Relaxed point defects in Mg2SSe (P-6m2)

Each is one defect in a periodic cell, named by the atoms that it adds and removes. Nearby atoms may have rearranged, and its site needn't be the most stable one. Unless it was free, the lattice is the bulk crystal's, which may come from another functional.

Se in place of one Mg atom (Mg41S21Se22, charge -1, atomic moments summing to 0.6 μB), loosely relaxed in r2SCAN+rVV10:
84
Lattice="7.468 6.4675 0 9.335 -3.2337 0 3.734 0 -18.8213" pbc="T T T"
Mg 11.169 0.135 -17.425
Mg 16.644 3.184 -17.43
Mg 14.911 -0.093 -17.329
Mg 7.398 -0.011 -17.334
Mg 9.355 3.296 -17.332
Mg 13.017 3.302 -17.33
Se 11.754 -2.534 -17.066
S 9.391 1.035 -15.798
S 13.077 1.024 -15.81
S 16.827 1.105 -15.8
S 14.984 4.279 -15.789
S 5.746 1.099 -15.709
S 11.226 4.174 -15.705
S 11.284 -2.188 -14.971
Mg 4.001 -0.147 -14.408
Mg 14.982 -0.069 -14.252
Mg 7.553 0.013 -14.261
Mg 13.072 3.173 -14.265
Mg 11.251 0.156 -14.185
Mg 16.703 3.134 -14.18
Mg 9.382 3.237 -14.243
Se 9.346 -1.068 -12.566
Se 14.932 2.12 -12.618
Se 7.525 2.153 -12.616
Se 11.233 2.151 -12.564
Se 13.131 5.363 -12.635
Se 13.157 -1.057 -12.544
Se 9.345 5.324 -12.539
Mg 3.751 -0.01 -11.064
Mg 7.503 -0.004 -11.014
Mg 11.245 -0.028 -10.998
Mg 14.966 -0.024 -10.995
Mg 9.335 3.227 -10.986
Mg 13.094 3.23 -11.001
Mg 16.833 3.218 -11.004
Se 11.214 -2.173 -9.389
Se 5.623 1.051 -9.405
Se 9.35 1.066 -9.388
Se 13.084 1.075 -9.381
Se 7.469 4.301 -9.378
Se 11.223 4.306 -9.397
Se 14.949 4.295 -9.399
Mg 3.743 -0.008 -7.804
Mg 7.483 -0.007 -7.798
Mg 11.211 -0.006 -7.792
Mg 5.606 3.225 -7.793
Mg 9.353 3.23 -7.79
Mg 13.082 3.226 -7.791
Mg 16.814 3.229 -7.775
Se 5.61 -1.075 -6.203
Se 9.345 -1.088 -6.185
Se 3.744 2.152 -6.201
Se 7.472 2.155 -6.202
Se 11.213 2.158 -6.205
Se 14.953 2.157 -6.181
Se 9.339 5.391 -6.188
Mg 3.723 0.003 -4.582
Mg 7.474 -0.01 -4.594
Mg 11.195 -0.006 -4.594
Mg 5.614 3.236 -4.593
Mg 9.325 3.23 -4.586
Mg 13.08 3.24 -4.601
Mg 16.799 3.226 -4.499
S 7.451 -2.15 -3.08
S 1.866 1.072 -3.066
S 5.586 1.076 -3.095
S 9.326 1.102 -3.108
S 13.037 1.06 -3.124
S 7.462 4.298 -3.072
S 11.204 4.296 -3.118
Mg 7.447 0.02 -1.598
Mg 11.239 0.03 -1.584
Mg 5.556 3.173 -1.59
Mg 13.027 3.249 -1.6
Mg 9.339 3.274 -1.552
Mg 3.687 -0.036 -1.543
Mg 16.818 3.204 -1.316
S 9.352 -0.93 -0.197
S 14.793 2.048 -0.219
S 5.539 -1.033 -0.098
S 7.435 2.197 -0.054
S 9.381 5.347 -0.064
S 11.149 2.146 -0.047
S 3.72 2.152 -0.02

Se in place of one Mg atom (Mg41S21Se22, charge -3, atomic moments summing to 0.6 μB), loosely relaxed in r2SCAN+rVV10:
84
Lattice="7.468 6.4675 0 9.335 -3.2337 0 3.734 0 -18.8213" pbc="T T T"
Mg 11.206 -0.073 -17.37
Mg 14.918 0.041 -17.325
Mg 12.983 3.24 -17.348
Mg 9.334 3.263 -17.312
Mg 16.798 3.253 -17.311
Mg 7.153 0.04 -17.248
Se 4.632 0.922 -17.216
S 9.361 1.056 -15.78
S 13.083 1.055 -15.773
S 16.79 1.073 -15.776
S 14.878 4.278 -15.775
S 10.975 -2.082 -15.688
S 11.181 4.166 -15.729
S 5.987 1.095 -15.022
Mg 3.731 0.043 -14.851
Mg 11.218 -0.004 -14.276
Mg 9.351 3.169 -14.257
Mg 13.023 3.238 -14.264
Mg 16.806 3.215 -14.25
Mg 7.724 -0.186 -14.166
Mg 14.977 0.079 -14.181
Se 9.376 5.385 -12.672
Se 13.079 -1.057 -12.603
Se 11.23 2.123 -12.595
Se 14.972 2.161 -12.614
Se 9.395 -1.112 -12.52
Se 7.588 2.188 -12.467
Se 13.131 5.308 -12.539
Mg 3.775 -0.011 -11.152
Mg 7.478 -0.021 -11.005
Mg 11.266 -0.004 -11.012
Mg 14.962 -0.032 -11.025
Mg 13.093 3.235 -11.012
Mg 16.866 3.172 -11.016
Mg 9.384 3.265 -11.011
Se 11.221 -2.179 -9.399
Se 5.594 1.063 -9.41
Se 9.359 1.054 -9.375
Se 13.091 1.069 -9.396
Se 7.476 4.314 -9.372
Se 11.205 4.305 -9.403
Se 14.964 4.284 -9.371
Mg 3.724 -0.007 -7.817
Mg 7.477 -0.011 -7.805
Mg 11.189 -0.016 -7.79
Mg 5.599 3.227 -7.793
Mg 9.345 3.224 -7.798
Mg 13.077 3.223 -7.796
Mg 16.803 3.224 -7.75
Se 5.577 -1.069 -6.242
Se 9.327 -1.103 -6.173
Se 7.447 2.145 -6.229
Se 3.723 2.152 -6.204
Se 11.205 2.155 -6.232
Se 14.925 2.154 -6.18
Se 9.318 5.389 -6.181
Mg 3.677 -0.014 -4.57
Mg 7.429 -0.028 -4.603
Mg 11.179 -0.016 -4.579
Mg 5.593 3.248 -4.573
Mg 9.293 3.24 -4.6
Mg 13.037 3.246 -4.589
Mg 16.744 3.221 -4.364
S 9.297 1.124 -3.218
S 11.196 4.276 -3.157
S 7.335 -2.145 -3.139
S 1.848 1.068 -3.054
S 5.515 1.084 -3.119
S 13.009 1.058 -3.106
S 7.4 4.251 -3.089
Mg 7.191 0.043 -1.615
Mg 11.162 0.007 -1.563
Mg 9.289 3.085 -1.599
Mg 3.681 -0.067 -1.524
Mg 13.033 3.232 -1.541
Mg 5.528 3.291 -1.522
Mg 16.842 3.273 -0.812
S 9.073 -0.745 -0.437
S 9.468 5.087 -0.25
S 3.718 2.148 -0.06
S 14.783 2.127 -0.053
S 5.516 -1.084 -0.017
S 11.182 2.106 -0.02
S 7.365 2.174 -0.037

Mg in place of one S atom (Mg43S20Se21, charge +2), relaxed in r2SCAN+rVV10:
84
Lattice="7.468 6.4675 0 9.335 -3.2337 0 3.734 0 -18.8213" pbc="T T T"
S 13.083 -1.063 -18.805
S 11.192 2.17 -18.818
S 13.07 5.438 -18.66
Mg 12.73 -3.148 -17.44
Mg 14.959 0.042 -17.368
Mg 7.808 0.113 -17.432
Mg 13.073 3.122 -17.375
Mg 16.759 3.204 -17.351
Mg 11.249 0.033 -17.333
Mg 9.321 3.272 -17.348
S 11.131 -2.144 -15.771
Mg 5.612 -0.543 -15.825
S 13.098 1.042 -15.778
S 16.789 1.048 -15.775
S 9.409 1.144 -15.772
S 14.949 4.31 -15.79
S 11.169 4.36 -15.791
Mg 11.243 0.035 -14.218
Mg 14.958 0.057 -14.184
Mg 13.074 3.128 -14.187
Mg 16.77 3.212 -14.202
Mg 9.324 3.276 -14.207
Mg 3.433 0.079 -14.116
Mg 7.77 0.102 -14.12
Se 5.605 -1.022 -12.828
Se 13.092 -1.052 -12.652
Se 9.396 -1.087 -12.601
Se 7.473 2.184 -12.633
Se 11.189 2.182 -12.639
Se 14.937 2.182 -12.608
Se 9.286 5.384 -12.577
Mg 3.74 0.014 -10.987
Mg 7.462 0.005 -10.993
Mg 11.218 0.022 -10.973
Mg 14.936 0.016 -10.962
Mg 9.332 3.228 -10.958
Mg 13.052 3.256 -11.001
Mg 16.794 3.238 -10.943
Se 11.204 -2.149 -9.401
Se 5.596 1.074 -9.428
Se 9.33 1.083 -9.405
Se 13.066 1.086 -9.408
Se 7.458 4.311 -9.386
Se 11.206 4.325 -9.426
Se 14.917 4.323 -9.429
Mg 3.728 0.007 -7.782
Mg 7.466 0.008 -7.783
Mg 11.204 0.006 -7.781
Mg 5.596 3.239 -7.775
Mg 9.334 3.24 -7.772
Mg 13.065 3.241 -7.787
Mg 16.808 3.243 -7.772
Se 5.6 -1.068 -6.186
Se 9.338 -1.067 -6.183
Se 3.736 2.163 -6.183
Se 7.468 2.164 -6.175
Se 11.203 2.17 -6.181
Se 14.939 2.167 -6.183
Se 9.34 5.398 -6.172
Mg 3.737 0.006 -4.586
Mg 7.465 0 -4.59
Mg 11.201 0.008 -4.596
Mg 5.595 3.237 -4.593
Mg 9.333 3.237 -4.581
Mg 13.074 3.241 -4.599
Mg 16.798 3.24 -4.589
S 7.472 -2.153 -3.052
S 13.057 1.079 -3.057
S 1.862 1.074 -3.025
S 5.596 1.082 -3.04
S 9.33 1.076 -3.043
S 7.472 4.319 -3.023
S 11.183 4.319 -3.017
Mg 3.716 -0.001 -1.57
Mg 7.476 0.01 -1.573
Mg 11.2 0.009 -1.585
Mg 5.597 3.222 -1.583
Mg 9.317 3.236 -1.559
Mg 13.061 3.236 -1.595
Mg 16.817 3.238 -1.578
S 5.662 -1.085 -0.026
S 14.872 2.147 -0.05
S 3.744 2.176 0.001
S 11.201 2.163 -0.023

Mg in place of one S atom (Mg43S20Se21, charge +4), loosely relaxed in r2SCAN+rVV10:
84
Lattice="7.468 6.4675 0 9.335 -3.2337 0 3.734 0 -18.8213" pbc="T T T"
S 13.111 -1.053 -18.765
S 7.459 2.169 -18.78
S 13.076 5.609 -18.258
Mg 7.909 0.032 -17.491
Mg 14.968 0.233 -17.459
Mg 20.119 3.269 -17.493
Mg 11.259 0.027 -17.361
Mg 13.042 3.05 -17.429
Mg 16.782 3.217 -17.397
Mg 9.289 3.254 -17.378
S 11.199 -2.134 -15.778
S 16.741 1.049 -15.775
S 9.366 1.11 -15.78
S 13.113 1.057 -15.777
S 11.031 4.31 -15.798
S 15.106 4.313 -15.794
Mg 13.07 5.481 -15.799
Mg 11.253 0.04 -14.197
Mg 16.788 3.227 -14.167
Mg 9.296 3.263 -14.185
Mg 3.314 0.049 -14.068
Mg 7.912 0.038 -14.071
Mg 14.97 0.248 -14.088
Mg 13.048 3.05 -14.132
Se 5.607 -0.882 -13.222
Se 13.119 -1.037 -12.686
Se 7.453 2.176 -12.668
Se 11.187 2.195 -12.615
Se 9.446 -1.098 -12.538
Se 14.921 2.263 -12.543
Se 9.255 5.367 -12.534
Mg 11.241 0.029 -10.929
Mg 14.944 0.017 -10.92
Mg 3.677 0.071 -10.934
Mg 7.529 0.054 -10.937
Mg 13.028 3.149 -10.879
Mg 9.308 3.22 -10.928
Mg 16.803 3.247 -10.872
Se 5.602 1.063 -9.464
Se 11.209 4.339 -9.461
Se 11.196 -2.136 -9.37
Se 9.347 1.096 -9.385
Se 13.072 1.056 -9.364
Se 7.455 4.312 -9.375
Se 14.894 4.343 -9.447
Mg 3.735 0.01 -7.77
Mg 7.468 0.011 -7.769
Mg 5.613 3.232 -7.75
Mg 9.331 3.249 -7.764
Mg 16.792 3.243 -7.751
Mg 13.064 3.253 -7.761
Mg 11.2 0.004 -7.746
Se 5.596 -1.066 -6.188
Se 9.337 -1.072 -6.185
Se 3.742 2.159 -6.179
Se 7.468 2.167 -6.174
Se 11.201 2.18 -6.184
Se 14.939 2.169 -6.178
Se 9.338 5.403 -6.184
Mg 3.73 0.001 -4.608
Mg 7.463 0 -4.62
Mg 11.213 0.005 -4.62
Mg 5.595 3.243 -4.605
Mg 13.068 3.236 -4.622
Mg 16.802 3.236 -4.611
Mg 9.334 3.26 -4.622
S 7.46 -2.141 -3.075
S 9.335 1.041 -3.078
S 5.606 1.098 -3.055
S 13.052 1.071 -3.065
S 1.863 1.056 -2.997
S 7.491 4.335 -2.987
S 11.156 4.339 -2.991
Mg 9.299 3.107 -1.676
Mg 13.057 3.242 -1.653
Mg 7.487 0.017 -1.615
Mg 11.204 -0.013 -1.632
Mg 3.786 0.058 -1.632
Mg 5.586 3.227 -1.615
Mg 16.744 3.303 -1.639
S 5.711 -1.099 -0.086
S 14.839 2.134 -0.088
S 11.178 2.231 -0.074
S 7.462 2.173 -0.016

Mg in place of one S atom (Mg43S20Se21, charge -2, atomic moments summing to 0.6 μB), loosely relaxed in r2SCAN+rVV10:
84
Lattice="7.468 6.4675 0 9.335 -3.2337 0 3.734 0 -18.8213" pbc="T T T"
Mg 7.53 -0.174 -17.253
Mg 11.252 0.024 -17.289
Mg 9.3 3.149 -17.285
Mg 16.853 3.232 -17.28
Mg 13.005 3.298 -17.288
Mg 11.1 6.383 -17.27
Mg 14.918 0.212 -17.196
S 11.153 -2.094 -15.778
S 9.393 1.035 -15.778
Mg 5.613 1.142 -15.825
S 16.958 1.193 -15.781
S 12.969 1.261 -15.78
S 14.98 4.149 -15.778
S 11.107 4.238 -15.778
Mg 3.701 -0.065 -14.27
Mg 7.476 -0.129 -14.289
Mg 11.242 0.024 -14.274
Mg 14.923 0.133 -14.321
Mg 9.309 3.166 -14.277
Mg 16.849 3.229 -14.277
Mg 13.018 3.286 -14.269
Se 9.337 -1.086 -12.63
Se 13.041 -1.064 -12.581
Se 7.497 2.152 -12.593
Se 11.197 2.153 -12.607
Se 14.939 2.159 -12.626
Se 9.349 5.381 -12.614
Se 13.067 5.319 -12.539
Mg 14.943 -0.021 -11.07
Mg 3.736 0.001 -11.038
Mg 7.465 -0.004 -11.048
Mg 11.212 -0.012 -11.03
Mg 9.322 3.207 -11.033
Mg 13.061 3.212 -11.011
Mg 16.805 3.223 -11.037
Se 11.195 -2.174 -9.379
Se 5.597 1.068 -9.396
Se 9.336 1.054 -9.387
Se 13.072 1.066 -9.385
Se 7.46 4.303 -9.393
Se 11.183 4.297 -9.379
Se 14.946 4.297 -9.383
Mg 3.736 -0.013 -7.796
Mg 7.472 -0.012 -7.801
Mg 11.204 -0.008 -7.789
Mg 5.602 3.225 -7.803
Mg 9.333 3.226 -7.798
Mg 13.066 3.227 -7.797
Mg 16.801 3.222 -7.789
Se 5.61 -1.083 -6.192
Se 9.343 -1.085 -6.168
Se 3.738 2.148 -6.176
Se 7.471 2.15 -6.191
Se 11.206 2.151 -6.183
Se 14.936 2.151 -6.185
Se 9.338 5.385 -6.171
Mg 3.74 -0.018 -4.555
Mg 7.471 -0.009 -4.565
Mg 5.602 3.23 -4.564
Mg 9.336 3.224 -4.565
Mg 13.067 3.224 -4.567
Mg 16.797 3.218 -4.555
Mg 11.203 -0.003 -4.542
S 7.457 -2.175 -3.076
S 1.866 1.064 -3.059
S 5.606 1.055 -3.081
S 9.338 1.079 -3.072
S 13.062 1.072 -3.069
S 7.453 4.296 -3.08
S 11.214 4.297 -3.074
Mg 3.727 0.005 -1.49
Mg 7.474 -0.007 -1.522
Mg 11.214 -0.036 -1.458
Mg 5.599 3.211 -1.519
Mg 9.33 3.211 -1.527
Mg 13.069 3.223 -1.515
Mg 16.811 3.244 -1.499
S 9.277 -1.05 -0.087
S 3.793 2.163 -0.083
S 9.332 5.302 -0.108
S 5.601 -1.095 -0.023
S 7.463 2.151 -0.04
S 11.214 2.154 -0.025
S 14.944 2.155 -0.037

Mg in place of one S atom (Mg43S20Se21, charge -4), relaxed in r2SCAN+rVV10:
84
Lattice="7.468 6.4675 0 9.335 -3.2337 0 3.734 0 -18.8213" pbc="T T T"
Mg 11.283 0.007 -17.281
Mg 9.3 3.123 -17.275
Mg 16.803 3.214 -17.267
Mg 12.984 3.304 -17.278
Mg 7.507 -0.112 -17.207
Mg 3.627 -0.022 -17.192
Mg 14.934 0.09 -17.2
S 11.026 -2.091 -15.778
S 9.466 1.021 -15.792
Mg 5.589 1.068 -15.833
S 13.01 1.218 -15.784
S 16.954 1.161 -15.781
S 14.93 4.108 -15.788
S 11.075 4.182 -15.779
Mg 7.436 -0.057 -14.31
Mg 3.716 0.002 -14.31
Mg 11.267 0.003 -14.291
Mg 14.94 -0.005 -14.31
Mg 9.302 3.134 -14.29
Mg 16.799 3.215 -14.296
Mg 12.999 3.28 -14.289
Se 9.314 -1.081 -12.626
Se 11.197 2.141 -12.592
Se 14.942 2.132 -12.625
Se 9.352 5.392 -12.621
Se 13.007 -1.042 -12.496
Se 7.53 2.177 -12.499
Se 13.068 5.291 -12.487
Mg 3.74 0 -11.059
Mg 7.459 -0.01 -11.057
Mg 14.942 -0.014 -11.058
Mg 16.81 3.226 -11.061
Mg 11.181 -0.001 -11.019
Mg 9.349 3.244 -11.026
Mg 13.07 3.197 -11.016
Se 11.196 -2.17 -9.353
Se 5.598 1.083 -9.37
Se 9.341 1.069 -9.359
Se 13.082 1.092 -9.35
Se 7.465 4.331 -9.358
Se 11.184 4.315 -9.354
Se 14.961 4.304 -9.358
Mg 3.735 0.001 -7.798
Mg 7.478 -0.002 -7.807
Mg 11.205 0.002 -7.791
Mg 5.609 3.242 -7.8
Mg 9.337 3.244 -7.796
Mg 13.077 3.241 -7.797
Mg 16.808 3.235 -7.779
Se 5.615 -1.07 -6.201
Se 9.348 -1.075 -6.155
Se 3.74 2.158 -6.173
Se 7.475 2.158 -6.195
Se 11.21 2.161 -6.194
Se 14.941 2.16 -6.176
Se 9.344 5.394 -6.152
Mg 7.475 -0.004 -4.566
Mg 5.606 3.238 -4.562
Mg 9.347 3.234 -4.564
Mg 13.072 3.231 -4.567
Mg 3.747 -0.011 -4.546
Mg 11.209 0.012 -4.542
Mg 16.797 3.228 -4.533
S 7.452 -2.171 -3.1
S 1.874 1.072 -3.079
S 5.619 1.051 -3.115
S 9.345 1.099 -3.114
S 13.063 1.086 -3.101
S 7.448 4.301 -3.105
S 11.237 4.298 -3.107
Mg 3.721 -0.012 -1.465
Mg 7.43 0.002 -1.529
Mg 11.223 -0.039 -1.46
Mg 5.632 3.248 -1.522
Mg 9.353 3.169 -1.53
Mg 13.08 3.221 -1.502
Mg 16.822 3.242 -1.448
S 9.238 -1.012 -0.183
S 3.841 2.189 -0.169
S 9.34 5.246 -0.195
S 7.469 2.146 -0.068
S 5.58 -1.098 -0.043
S 11.231 2.12 -0.045
S 14.949 2.164 -0.039

Mg in place of one S atom (Mg43S20Se21, charge +3, atomic moments summing to 0.3 μB), loosely relaxed in r2SCAN+rVV10:
84
Lattice="7.468 6.4675 0 9.335 -3.2337 0 3.734 0 -18.8213" pbc="T T T"
S 13.102 -1.057 -18.779
S 7.463 2.174 -18.794
S 13.07 5.504 -18.475
Mg 12.705 -3.172 -17.47
Mg 7.841 0.067 -17.467
Mg 14.963 0.16 -17.421
Mg 13.057 3.094 -17.398
Mg 16.773 3.215 -17.374
Mg 9.306 3.256 -17.361
Mg 11.252 0.027 -17.344
S 11.161 -2.147 -15.774
Mg 5.606 -0.756 -15.815
S 13.111 1.048 -15.78
S 9.379 1.116 -15.777
S 16.767 1.054 -15.777
S 11.113 4.336 -15.784
S 15.012 4.313 -15.782
Mg 11.245 0.031 -14.21
Mg 13.061 3.088 -14.163
Mg 16.78 3.219 -14.178
Mg 9.309 3.26 -14.193
Mg 3.382 0.056 -14.086
Mg 7.828 0.059 -14.089
Mg 14.964 0.171 -14.13
Se 5.604 -0.985 -12.981
Se 13.11 -1.044 -12.679
Se 7.456 2.179 -12.658
Se 9.422 -1.093 -12.574
Se 11.189 2.179 -12.632
Se 14.929 2.215 -12.574
Se 9.271 5.368 -12.558
Mg 3.723 0.035 -10.97
Mg 7.481 0.021 -10.975
Mg 11.23 0.024 -10.953
Mg 13.04 3.22 -10.958
Mg 14.937 0.017 -10.939
Mg 9.321 3.217 -10.945
Mg 16.799 3.241 -10.908
Se 11.204 -2.144 -9.392
Se 5.601 1.071 -9.443
Se 9.334 1.086 -9.403
Se 13.064 1.079 -9.395
Se 7.46 4.309 -9.382
Se 11.208 4.328 -9.446
Se 14.905 4.335 -9.439
Mg 3.732 0.009 -7.779
Mg 7.47 0.012 -7.777
Mg 11.202 0.008 -7.77
Mg 5.601 3.241 -7.766
Mg 9.332 3.24 -7.769
Mg 13.067 3.248 -7.779
Mg 16.8 3.244 -7.765
Se 5.601 -1.066 -6.186
Se 9.34 -1.07 -6.185
Se 3.738 2.166 -6.182
Se 7.464 2.169 -6.173
Se 11.206 2.179 -6.186
Se 14.94 2.169 -6.181
Se 9.337 5.401 -6.178
Mg 3.734 0.007 -4.601
Mg 7.467 0.003 -4.605
Mg 11.205 0.014 -4.611
Mg 5.594 3.244 -4.598
Mg 9.335 3.249 -4.601
Mg 13.074 3.24 -4.611
Mg 16.797 3.242 -4.601
S 7.467 -2.144 -3.057
S 9.332 1.065 -3.053
S 13.055 1.076 -3.058
S 1.863 1.068 -3.014
S 5.6 1.09 -3.043
S 7.485 4.33 -3.001
S 11.172 4.332 -3.002
Mg 3.745 0.03 -1.601
Mg 7.484 0.015 -1.591
Mg 11.203 -0.001 -1.611
Mg 5.593 3.227 -1.596
Mg 9.31 3.176 -1.612
Mg 13.061 3.24 -1.62
Mg 16.786 3.273 -1.606
S 5.685 -1.089 -0.052
S 14.862 2.139 -0.059
S 7.462 2.17 -0.002
S 11.189 2.198 -0.047

Mg in place of one S atom (Mg43S20Se21, charge -1, atomic moments summing to 0.9 μB), relaxed in r2SCAN+rVV10:
84
Lattice="7.468 6.4675 0 9.335 -3.2337 0 3.734 0 -18.8213" pbc="T T T"
Mg 7.597 -0.114 -17.303
Mg 11.252 0.002 -17.302
Mg 14.938 0.153 -17.305
Mg 9.314 3.163 -17.298
Mg 16.802 3.214 -17.292
Mg 13.025 3.27 -17.3
Mg 11.042 6.386 -17.305
S 11.116 -2.142 -15.778
S 9.418 1.038 -15.777
Mg 5.591 1.059 -15.801
S 16.875 1.113 -15.777
S 13.039 1.16 -15.78
S 11.123 4.24 -15.781
S 14.948 4.209 -15.779
Mg 11.248 0.002 -14.26
Mg 9.322 3.176 -14.26
Mg 16.803 3.216 -14.264
Mg 13.034 3.261 -14.26
Mg 3.609 -0.066 -14.237
Mg 7.569 -0.085 -14.24
Mg 14.943 0.113 -14.238
Se 9.355 -1.089 -12.616
Se 13.051 -1.064 -12.592
Se 7.497 2.158 -12.594
Se 11.205 2.151 -12.62
Se 14.937 2.164 -12.613
Se 9.32 5.373 -12.607
Se 13.065 5.356 -12.59
Mg 3.739 0.001 -11.029
Mg 7.46 -0.009 -11.031
Mg 11.221 -0.003 -11.014
Mg 14.939 -0.018 -11.029
Mg 9.33 3.208 -11.016
Mg 13.056 3.24 -11.015
Mg 16.801 3.229 -11.011
Se 11.197 -2.172 -9.387
Se 5.599 1.066 -9.398
Se 9.336 1.06 -9.393
Se 13.072 1.078 -9.391
Se 7.46 4.307 -9.39
Se 11.188 4.305 -9.391
Se 14.937 4.303 -9.39
Mg 3.734 -0.005 -7.793
Mg 7.473 -0.006 -7.795
Mg 11.206 -0.005 -7.792
Mg 5.601 3.228 -7.795
Mg 9.334 3.228 -7.793
Mg 13.068 3.231 -7.794
Mg 16.803 3.229 -7.784
Se 5.607 -1.078 -6.19
Se 9.344 -1.077 -6.172
Se 3.739 2.155 -6.178
Se 7.473 2.155 -6.186
Se 11.207 2.154 -6.185
Se 14.938 2.151 -6.182
Se 9.34 5.387 -6.173
Mg 3.741 -0.009 -4.564
Mg 7.47 -0.005 -4.57
Mg 11.204 0.001 -4.564
Mg 5.603 3.23 -4.568
Mg 9.339 3.228 -4.568
Mg 13.071 3.23 -4.574
Mg 16.798 3.225 -4.564
S 7.464 -2.166 -3.067
S 1.864 1.07 -3.057
S 5.606 1.062 -3.067
S 9.338 1.08 -3.068
S 13.062 1.076 -3.068
S 7.457 4.303 -3.066
S 11.212 4.306 -3.066
Mg 3.72 0.001 -1.515
Mg 7.484 0.002 -1.53
Mg 11.21 -0.024 -1.517
Mg 5.6 3.213 -1.531
Mg 9.327 3.234 -1.532
Mg 13.073 3.228 -1.534
Mg 16.814 3.239 -1.515
S 9.3 -1.053 -0.067
S 3.78 2.167 -0.065
S 9.33 5.332 -0.069
S 5.612 -1.095 -0.029
S 14.921 2.142 -0.031
S 7.47 2.153 -0.025
S 11.211 2.161 -0.031

Mg in place of one S atom (Mg43S20Se21, charge -3, atomic moments summing to 0.3 μB), relaxed in r2SCAN+rVV10:
84
Lattice="7.468 6.4675 0 9.335 -3.2337 0 3.734 0 -18.8213" pbc="T T T"
Mg 7.457 -0.166 -17.273
Mg 3.699 -0.059 -17.274
Mg 11.237 0.016 -17.287
Mg 9.292 3.145 -17.284
Mg 16.858 3.23 -17.271
Mg 12.994 3.3 -17.288
Mg 14.909 0.182 -17.197
Mg 5.626 1.141 -15.861
S 11.156 -2.09 -15.784
S 9.376 1.04 -15.777
S 12.959 1.247 -15.781
S 16.95 1.184 -15.783
S 14.965 4.148 -15.781
S 11.115 4.25 -15.782
Mg 7.381 -0.099 -14.27
Mg 11.223 0.017 -14.279
Mg 14.889 0.029 -14.284
Mg 9.307 3.169 -14.284
Mg 16.851 3.227 -14.291
Mg 13.014 3.284 -14.273
Mg 3.815 0.005 -14.246
Se 9.315 -1.085 -12.633
Se 11.198 2.143 -12.597
Se 14.948 2.135 -12.627
Se 9.364 5.396 -12.624
Se 13.006 -1.043 -12.502
Se 7.507 2.166 -12.534
Se 13.075 5.281 -12.46
Mg 14.942 -0.02 -11.052
Mg 16.809 3.224 -11.054
Mg 3.736 0.002 -11.029
Mg 7.467 -0.003 -11.038
Mg 11.176 -0.006 -11.014
Mg 9.338 3.232 -11.033
Mg 13.073 3.175 -10.999
Se 11.189 -2.178 -9.358
Se 5.6 1.07 -9.368
Se 9.339 1.059 -9.367
Se 13.069 1.076 -9.355
Se 7.466 4.314 -9.375
Se 11.181 4.302 -9.357
Se 14.954 4.3 -9.363
Mg 3.733 -0.008 -7.791
Mg 7.477 -0.011 -7.797
Mg 11.201 -0.007 -7.783
Mg 5.606 3.233 -7.799
Mg 9.335 3.234 -7.795
Mg 13.074 3.233 -7.793
Mg 16.8 3.227 -7.785
Se 5.613 -1.078 -6.198
Se 9.345 -1.082 -6.158
Se 3.74 2.152 -6.172
Se 7.472 2.156 -6.192
Se 11.209 2.155 -6.188
Se 14.942 2.154 -6.182
Se 9.336 5.387 -6.162
Mg 3.743 -0.02 -4.555
Mg 7.473 -0.009 -4.566
Mg 5.602 3.235 -4.565
Mg 9.343 3.226 -4.568
Mg 13.071 3.225 -4.568
Mg 16.796 3.22 -4.551
Mg 11.206 0.005 -4.542
S 7.455 -2.178 -3.093
S 5.617 1.048 -3.107
S 1.869 1.068 -3.079
S 9.341 1.085 -3.094
S 13.061 1.082 -3.093
S 7.447 4.292 -3.105
S 11.229 4.292 -3.1
Mg 3.727 0.002 -1.496
Mg 7.449 -0.006 -1.527
Mg 11.224 -0.043 -1.455
Mg 5.623 3.235 -1.528
Mg 9.341 3.17 -1.538
Mg 13.076 3.219 -1.51
Mg 16.813 3.246 -1.498
S 3.832 2.181 -0.161
S 9.333 5.251 -0.193
S 9.252 -1.035 -0.148
S 7.462 2.142 -0.053
S 5.583 -1.097 -0.033
S 11.223 2.14 -0.037
S 14.958 2.165 -0.04
